Relaxed surfaces of Ta6Ni16Ge3Ga4 (I4/mmm)

Miller indices refer to the conventional cell with roughly a = 8.0 Å, c = 11.3 Å. A slab's termination, or an adsorbate's site, needn't be the most stable one. Unless it was free, the lattice is the bulk crystal's, which may come from another functional.

A (101) slab (8 Ga, 6 Ge, 32 Ni and 12 Ta atoms), relaxed in r2SCAN with the first 22 atoms held:
58
Lattice="8.014 0 0 3.9941 6.9477 0 0 0 26.8145" pbc="T T F"
Ni 8.035 2.194 11.275
Ni 5.907 5.872 11.275
Ni 10.147 5.871 11.277
Ge 0.026 0.015 12.046
Ga 4.033 0.015 12.046
Ni 4.038 2.336 12.017
Ga 2.023 3.489 12.046
Ge 6.03 3.489 12.046
Ni 8.022 4.641 12.076
Ni 1.913 1.107 12.816
Ni 6.153 1.105 12.818
Ni 4.025 4.783 12.818
Ta 8.04 2.78 13.998
Ta 6.417 5.585 13.998
Ta 9.654 5.586 13.997
Ni 4.028 0.764 14.244
Ni 2.67 3.111 14.244
Ni 5.396 3.122 14.228
Ni 0.031 0.018 14.358
Ge 2.036 1.178 15.32
Ga 6.043 1.178 15.32
Ga 4.033 4.652 15.32
Ni 6.573 0.762 7.558
Ni 3.937 5.319 7.558
Ta 4.035 0.497 7.702
Ni 1.534 0.888 7.69
Ta 2.441 3.251 7.702
Ni 8.127 4.702 7.844
Ta 5.209 3.014 7.989
Ga 7.934 2.344 8.581
Ga 5.987 5.71 8.581
Ge 10.055 5.818 8.736
Ni 0.059 0.034 9.663
Ni 6.744 3.902 9.892
Ni 9.341 3.856 9.853
Ni 7.998 6.177 9.853
Ta 5.673 1.345 10.148
Ta 2.408 1.393 10.067
Ta 3.993 4.248 10.148
Ni 4.035 2.335 16.336
Ni 8.06 1.655 16.42
Ni 10.613 6.14 16.424
Ni 5.452 6.163 16.42
Ta 6.445 3.729 16.614
Ta 9.636 3.73 16.6
Ta 8.036 6.494 16.6
Ni 2.143 1.24 17.822
Ni 5.953 1.254 17.793
Ni 4.054 4.536 17.793
Ni 0.018 0.011 18.283
Ni 8.046 4.655 18.379
Ge 4.044 2.34 18.768
Ga 8.066 2.277 18.804
Ge 10.093 5.839 18.782
Ga 5.994 5.858 18.804
Ni 4.079 0.068 19.034
Ni 2.092 3.503 19.034
Ni 6.015 3.48 19.029

A (100) slab (12 Ga, 9 Ge, 48 Ni and 18 Ta atoms), relaxed in r2SCAN with the first 29 atoms held:
87
Lattice="8.0268 0 0 0 11.3153 0 0 0 25.5846" pbc="T T F"
Ni 4.013 3.798 11.463
Ni 4.013 7.518 11.463
Ta 1.62 0 11.728
Ta 6.407 0 11.728
Ni 0 4.325 11.997
Ni 0 6.991 11.997
Ga 2.007 2.829 12.114
Ga 6.02 2.829 12.114
Ga 2.007 8.486 12.114
Ga 6.02 8.486 12.114
Ni 4.013 1.333 12.232
Ni 4.013 9.982 12.232
Ta 2.393 5.658 12.501
Ta 5.634 5.658 12.501
Ni 0 1.86 12.765
Ni 0 9.455 12.765
Ge 0 0 14.121
Ge 4.013 0 14.121
Ni 2.125 1.333 14.121
Ni 5.902 1.333 14.121
Ta 4.013 3.371 14.121
Ni 1.356 3.798 14.121
Ni 6.671 3.798 14.121
Ge 0 5.658 14.121
Ni 1.356 7.518 14.121
Ni 6.671 7.518 14.121
Ta 4.013 7.944 14.121
Ni 2.125 9.982 14.121
Ni 5.902 9.982 14.121
Ni 0 1.547 7.674
Ni 0 9.768 7.674
Ga 2.029 2.815 7.84
Ga 5.998 2.815 7.84
Ga 2.029 8.501 7.84
Ga 5.998 8.501 7.84
Ni 4.013 1.242 8.076
Ta 2.206 5.658 8.069
Ta 5.821 5.658 8.069
Ni 4.013 10.074 8.076
Ni 0 4.213 8.156
Ni 0 7.103 8.156
Ta 1.739 0 8.623
Ta 6.288 0 8.623
Ni 4.013 3.806 8.665
Ni 4.013 7.509 8.665
Ge 0 5.658 10.036
Ni 2.661 1.914 10.061
Ni 5.366 1.914 10.061
Ta 0 2.26 10.061
Ni 1.882 4.292 10.101
Ni 6.145 4.292 10.101
Ge 4.013 5.658 10.138
Ni 1.882 7.023 10.101
Ni 6.145 7.023 10.101
Ta 0 9.055 10.061
Ni 2.661 9.401 10.061
Ni 5.366 9.401 10.061
Ge 4.013 0 10.22
Ni 0 1.926 15.43
Ni 0 9.389 15.43
Ta 2.428 5.658 15.727
Ta 5.599 5.658 15.727
Ni 4.013 1.311 16.047
Ni 4.013 10.004 16.047
Ga 2.061 2.822 16.091
Ga 5.966 2.822 16.091
Ga 2.061 8.493 16.091
Ga 5.966 8.493 16.091
Ni 0 4.368 16.272
Ni 0 6.947 16.272
Ta 1.59 0 16.62
Ta 6.436 0 16.62
Ni 4.013 3.814 16.828
Ni 4.013 7.501 16.828
Ta 0 2.335 17.868
Ta 0 8.98 17.868
Ni 1.905 4.374 17.998
Ni 6.122 4.374 17.998
Ni 1.905 6.942 17.998
Ni 6.122 6.942 17.998
Ni 2.55 1.87 18.132
Ni 5.477 1.87 18.132
Ni 2.55 9.445 18.132
Ni 5.477 9.445 18.132
Ge 4.013 0 18.221
Ge 4.013 5.658 18.276
Ge 0 5.658 18.435

A (112) slab (12 Ga, 9 Ge, 48 Ni and 18 Ta atoms), relaxed in r2SCAN with the first 29 atoms held:
87
Lattice="8.014 0 0 0 11.3517 0 0 0 25.5674" pbc="T T F"
Ga 4.033 0 11.466
Ni 2.67 1.879 11.476
Ni 5.396 1.879 11.457
Ta 0.026 2.291 11.466
Ni 1.913 4.34 11.465
Ni 6.153 4.34 11.468
Ge 0.026 5.676 11.466
Ga 4.033 5.676 11.466
Ni 1.913 7.011 11.465
Ni 6.153 7.011 11.468
Ta 0.026 9.06 11.466
Ni 2.67 9.472 11.476
Ni 5.396 9.472 11.457
Ni 4.028 3.797 12.829
Ni 4.028 7.555 12.829
Ta 1.649 0 13.084
Ta 6.426 0 13.086
Ni 0.031 4.34 13.353
Ni 0.031 7.011 13.353
Ge 2.036 2.838 13.47
Ga 6.043 2.838 13.47
Ge 2.036 8.514 13.47
Ga 6.043 8.514 13.47
Ni 4.041 1.336 13.586
Ni 4.041 10.016 13.586
Ta 2.423 5.676 13.856
Ta 5.66 5.676 13.854
Ni 0.044 1.879 14.11
Ni 0.044 9.472 14.11
Ge 4.016 0 7.146
Ga 0.014 0 7.276
Ga 0.02 5.676 7.355
Ni 1.488 3.779 7.461
Ni 6.566 3.776 7.476
Ni 1.488 7.573 7.461
Ni 6.566 7.576 7.476
Ni 2.133 1.293 7.606
Ni 5.903 1.283 7.618
Ni 2.133 10.058 7.606
Ni 5.903 10.069 7.618
Ta 4.023 3.342 7.72
Ta 4.023 8.01 7.72
Ni 0.019 1.863 8.749
Ni 0.019 9.488 8.749
Ta 2.437 5.676 8.959
Ta 5.62 5.676 8.959
Ni 4.019 1.291 9.338
Ni 4.019 10.06 9.338
Ga 1.973 2.845 9.506
Ge 6.094 2.841 9.502
Ni 0.018 4.362 9.547
Ni 0.018 6.989 9.547
Ga 1.973 8.506 9.506
Ge 6.094 8.51 9.502
Ta 1.616 0 9.846
Ta 6.45 0 9.854
Ni 4.042 3.727 10.155
Ni 4.042 7.625 10.155
Ga 0.039 0 15.45
Ga 0.042 5.676 15.37
Ge 4.047 0 15.536
Ni 2.162 1.365 15.484
Ni 5.935 1.356 15.474
Ta 4.051 3.417 15.51
Ni 1.397 3.746 15.511
Ni 6.695 3.745 15.527
Ni 1.397 7.606 15.511
Ni 6.695 7.607 15.527
Ta 4.051 7.935 15.51
Ni 2.162 9.986 15.484
Ni 5.935 9.995 15.474
Ni 0.048 1.876 16.929
Ni 0.048 9.476 16.929
Ta 2.316 5.676 16.962
Ta 5.806 5.676 16.965
Ni 4.06 1.429 17.424
Ni 4.06 9.923 17.424
Ta 1.846 0 17.509
Ta 6.262 0 17.519
Ni 0.057 4.427 17.502
Ni 0.057 6.925 17.502
Ge 6.074 2.84 17.717
Ga 2.052 2.856 17.724
Ga 2.052 8.496 17.724
Ge 6.074 8.511 17.717
Ni 4.077 4.11 17.909
Ni 4.077 7.242 17.909

A (110) slab (8 Ga, 6 Ge, 32 Ni and 12 Ta atoms), relaxed in r2SCAN:
58
Lattice="8.014 0 0 -0.0257 8.0139 0 0 0 26.2517" pbc="T T F"
Ge 1.967 5.955 7.557
Ga 6.069 6.027 7.554
Ni 3.998 6.753 8.304
Ni 1.457 3.79 8.412
Ni 6.47 3.821 8.438
Ni 4.013 1.682 8.51
Ta 3.972 4.202 8.472
Ni 0.008 6.013 8.873
Ni 6.039 0.038 8.969
Ni 7.979 1.945 9.047
Ni 1.938 7.997 8.956
Ga 3.996 0.019 10.241
Ga -0.012 4.031 10.236
Ge 7.987 7.949 10.177
Ta 2.333 2.343 10.299
Ta 5.637 2.358 10.313
Ta 5.617 5.661 10.338
Ta 2.379 5.641 10.354
Ni -0.017 6.133 11.62
Ni 1.826 8.013 11.63
Ni 6.138 8.012 11.647
Ni 8.007 1.846 11.668
Ni 1.33 4.005 12.147
Ni 3.984 6.672 12.143
Ni 4.015 1.317 12.163
Ni 6.665 3.992 12.15
Ta 3.998 3.995 12.535
Ga 2.009 2.001 13.123
Ge 5.997 2.006 13.127
Ge 1.977 6.013 13.124
Ga 6.003 6.008 13.129
Ta -0.022 8.002 13.716
Ni 8.004 2.665 14.109
Ni -0.005 5.324 14.089
Ni 2.645 7.999 14.101
Ni 5.324 8.012 14.105
Ni 4.003 2.126 14.632
Ni 2.144 4.005 14.605
Ni 5.846 4.006 14.622
Ni 3.987 5.853 14.584
Ta 6.398 1.634 15.898
Ta 1.623 1.654 15.914
Ta 1.618 6.365 15.938
Ga 4.007 0.024 16.015
Ga 7.99 4.026 16.011
Ta 6.328 6.35 15.953
Ge 3.993 3.942 16.075
Ni 3.959 5.952 17.204
Ni 2.019 4.045 17.283
Ni 5.958 3.99 17.295
Ni 4.028 2.006 17.379
Ni -0.007 5.689 17.741
Ta 7.992 0.195 17.779
Ni 2.451 7.828 17.813
Ni 5.451 7.797 17.84
Ni 0.004 2.746 17.948
Ge 5.987 1.948 18.695
Ga 2.075 2.02 18.697

A (301) slab (16 Ga, 12 Ge, 64 Ni and 24 Ta atoms), relaxed in r2SCAN with the first 48 atoms held:
116
Lattice="8.0268 0 0 4.0134 17.441 0 0 0 25.7259" pbc="T T F"
Ni 4.013 5.157 10.91
Ni 2.658 10.975 10.892
Ni 5.369 10.975 10.892
Ni 4.013 16.792 10.875
Ta 8.027 11.39 10.991
Ni 8.027 4.521 11.307
Ta 2.393 3.108 11.492
Ta 5.634 3.108 11.492
Ni 6.138 13.373 11.46
Ni 9.916 13.373 11.46
Ga 2.007 5.95 11.766
Ga 6.02 5.95 11.766
Ge 4.013 14.67 11.766
Ge 8.027 14.67 11.766
Ta 6.407 8.792 12.041
Ta 9.647 8.792 12.041
Ni 6.138 15.968 12.073
Ni 9.916 15.968 12.073
Ni 4.013 7.378 12.225
Ta 4.013 0.51 12.542
Ni 1.356 0.925 12.64
Ni 6.671 0.925 12.64
Ni 8.027 6.743 12.623
Ni 4.013 12.548 12.658
Ni 4.013 9.973 12.839
Ge 8.027 2.735 13.068
Ga 6.02 11.456 13.068
Ga 10.034 11.456 13.068
Ni 8.027 12.938 13.298
Ni 1.356 4.545 13.496
Ni 6.671 4.545 13.496
Ni 8.027 10.363 13.479
Ni 4.013 16.168 13.514
Ta 4.013 4.96 13.594
Ni 8.027 15.533 13.911
Ni 2.125 6.944 14.063
Ni 5.902 6.944 14.063
Ta 5.634 14.12 14.095
Ta 10.42 14.12 14.095
Ge 4.013 8.241 14.37
Ge 8.027 8.241 14.37
Ga 6.02 16.961 14.37
Ga 10.034 16.961 14.37
Ta 2.393 2.362 14.645
Ta 5.634 2.362 14.645
Ni 5.902 9.538 14.677
Ni 10.151 9.538 14.677
Ni 8.027 0.949 14.829
Ga 2.067 6.956 7.701
Ga 5.959 6.956 7.701
Ni 8.027 8.313 7.755
Ni 8.027 5.796 7.885
Ni 4.013 8.445 8.226
Ni 6.444 17.24 8.323
Ni 9.61 17.24 8.323
Ni 4.013 5.913 8.486
Ni 8.027 11.207 8.45
Ta 8.027 0.485 8.691
Ni 4.013 10.851 8.801
Ge 8.027 3.636 8.861
Ni 1.912 2.334 9.007
Ni 6.115 2.334 9.007
Ge 4.013 3.659 8.986
Ta 6.275 9.533 9.037
Ta 9.779 9.533 9.037
Ga 6.018 12.431 8.969
Ga 10.036 12.431 8.969
Ni 1.885 4.943 9.462
Ni 6.142 4.943 9.462
Ni 8.027 13.711 9.571
Ta 5.744 15.217 9.619
Ta 10.31 15.217 9.619
Ni 4.013 13.178 9.946
Ni 4.013 1.553 9.984
Ta 8.027 7.015 9.966
Ni 2.635 7.33 10.012
Ni 5.391 7.33 10.012
Ni 8.027 16.321 10.061
Ga 2.079 0.438 10.52
Ga 5.948 0.438 10.52
Ge 4.013 9.116 10.583
Ni 8.027 1.993 10.704
Ni 8.027 6.017 15.128
Ta 4.013 11.428 15.141
Ni 4.013 0.356 15.197
Ni 6.693 11.87 15.255
Ni 9.361 11.87 15.255
Ni 8.027 3.454 15.462
Ga 2.059 4.998 15.629
Ga 5.968 4.998 15.629
Ni 4.013 6.497 15.846
Ge 8.027 13.827 15.769
Ta 4.013 16.075 16.112
Ni 4.013 3.903 16.169
Ni 8.027 9.668 16.222
Ni 6.612 15.657 16.226
Ni 9.442 15.657 16.226
Ni 1.938 0.6 16.563
Ni 6.089 0.6 16.563
Ta 6.425 7.574 16.623
Ta 9.629 7.574 16.623
Ni 4.013 9.118 16.616
Ta 5.435 13.463 16.756
Ta 10.618 13.463 16.756
Ge 4.013 1.763 17.099
Ni 1.878 3.083 17.146
Ni 6.148 3.083 17.146
Ga 6.021 10.427 17.136
Ga 10.033 10.427 17.136
Ge 8.027 1.659 17.257
Ni 8.027 11.924 17.264
Ta 8.027 5.154 17.466
Ni 4.013 11.572 17.687
Ni 2.534 5.506 17.827
Ni 5.493 5.506 17.827
Ge 4.013 7.319 18.15

A (213) slab (16 Ga, 12 Ge, 64 Ni and 24 Ta atoms), relaxed in r2SCAN with the first 44 atoms held:
116
Lattice="8.014 0 0 -3.9941 17.4926 0 0 0 25.2838" pbc="T T F"
Ge 0.026 7.361 10.929
Ga 4.033 7.361 10.929
Ga -1.971 16.107 10.929
Ge 2.036 16.107 10.929
Ni 1.913 6.06 11.234
Ni 6.153 6.061 11.236
Ta -1.588 13.257 11.205
Ta 1.649 13.256 11.204
Ni 4.041 14.671 11.387
Ta 0.026 4.066 11.704
Ni 2.67 3.667 11.808
Ni 5.396 3.663 11.79
Ni 4.028 9.502 11.825
Ni 0.044 15.321 11.772
Ni 4.041 12.071 11.998
Ga 4.033 1.836 12.229
Ga -1.971 10.582 12.229
Ge 2.036 10.582 12.229
Ni 0.031 9.093 12.46
Ni 0.044 11.662 12.633
Ni 2.67 0.009 12.669
Ni 5.396 0.004 12.651
Ni 4.028 5.843 12.686
Ta 4.046 17.098 12.754
Ni 0.031 6.493 13.072
Ni -2.081 15.103 13.222
Ni 2.159 15.104 13.225
Ta 2.423 7.908 13.255
Ta 5.66 7.908 13.253
Ge 2.036 5.057 13.529
Ga 6.043 5.057 13.529
Ga 0.039 13.803 13.529
Ge 4.046 13.803 13.529
Ta 1.649 2.206 13.804
Ta 6.426 2.207 13.806
Ni -2.081 12.503 13.834
Ni 2.159 12.504 13.837
Ni 4.041 3.621 13.987
Ta 4.046 10.509 14.305
Ni 0.044 4.271 14.373
Ni -1.324 10.11 14.408
Ni 1.401 10.106 14.39
Ni 0.034 15.945 14.426
Ni 4.041 1.021 14.599
Ni 1.51 4.717 7.51
Ni 6.539 4.722 7.523
Ni 0.003 10.636 7.584
Ta 4.025 4.262 7.863
Ge 4.018 0.795 8.009
Ni 3.91 11.083 8.014
Ga 0.009 0.868 8.149
Ge -1.976 9.501 8.123
Ga 2.003 9.502 8.093
Ni 2.139 2.205 8.171
Ni 5.901 2.185 8.196
Ta 1.599 12.457 8.409
Ta -1.228 12.608 8.609
Ta 2.434 6.718 8.729
Ta 5.626 6.746 8.71
Ni 0.017 8.229 8.714
Ni -1.895 17.21 8.752
Ni 1.931 17.186 8.757
Ni -2.507 14.808 9.047
Ni 0.017 3.044 9.114
Ni 4.025 8.851 9.076
Ni 2.577 14.738 9.112
Ta 0.054 15.203 9.19
Ni 0.025 5.682 9.278
Ga 4.097 12.956 9.549
Ga 1.968 4.107 9.683
Ge 6.095 4.111 9.675
Ni 4.017 2.568 9.851
Ni 5.38 10.97 9.996
Ni 2.686 10.981 10.052
Ni 4.028 16.911 10.06
Ni 4.04 5.126 10.157
Ta 0.041 10.54 10.157
Ni 4.021 0.093 10.457
Ni 1.937 8.638 10.566
Ni -1.874 8.654 10.585
Ta 1.606 1.45 10.657
Ta 6.448 1.461 10.668
Ga 0.041 8.239 14.72
Ge -2.02 17.013 14.788
Ga 2.1 17.02 14.783
Ni 4.052 15.522 15.019
Ni 0.037 0.64 15.308
Ta 4.045 6.149 15.316
Ni -1.352 6.444 15.267
Ni 1.421 6.433 15.269
Ni 0.045 12.283 15.373
Ni 4.064 12.836 15.746
Ni 2.151 4.049 15.835
Ni 5.955 4.031 15.808
Ta -1.555 14.385 15.793
Ta 1.641 14.407 15.778
Ni 2.169 1.41 16.281
Ni 5.927 1.411 16.287
Ga 0.046 2.752 16.338
Ta 2.291 8.656 16.266
Ta 5.824 8.663 16.27
Ge -1.958 11.552 16.29
Ga 2.067 11.552 16.301
Ge 4.047 2.766 16.361
Ni 0.06 9.977 16.491
Ta 0.043 16.838 16.676
Ni 0.024 5.06 16.806
Ni 4.071 10.318 16.856
Ni -2.479 16.479 16.973
Ni 2.554 16.493 16.987
Ni 0.06 7.573 17.086
Ga 4.03 14.647 17.336
Ni 4.094 4.906 17.393
Ni 4.058 7.445 17.537
Ga 2.015 6.052 17.567
Ge 6.115 6.105 17.558
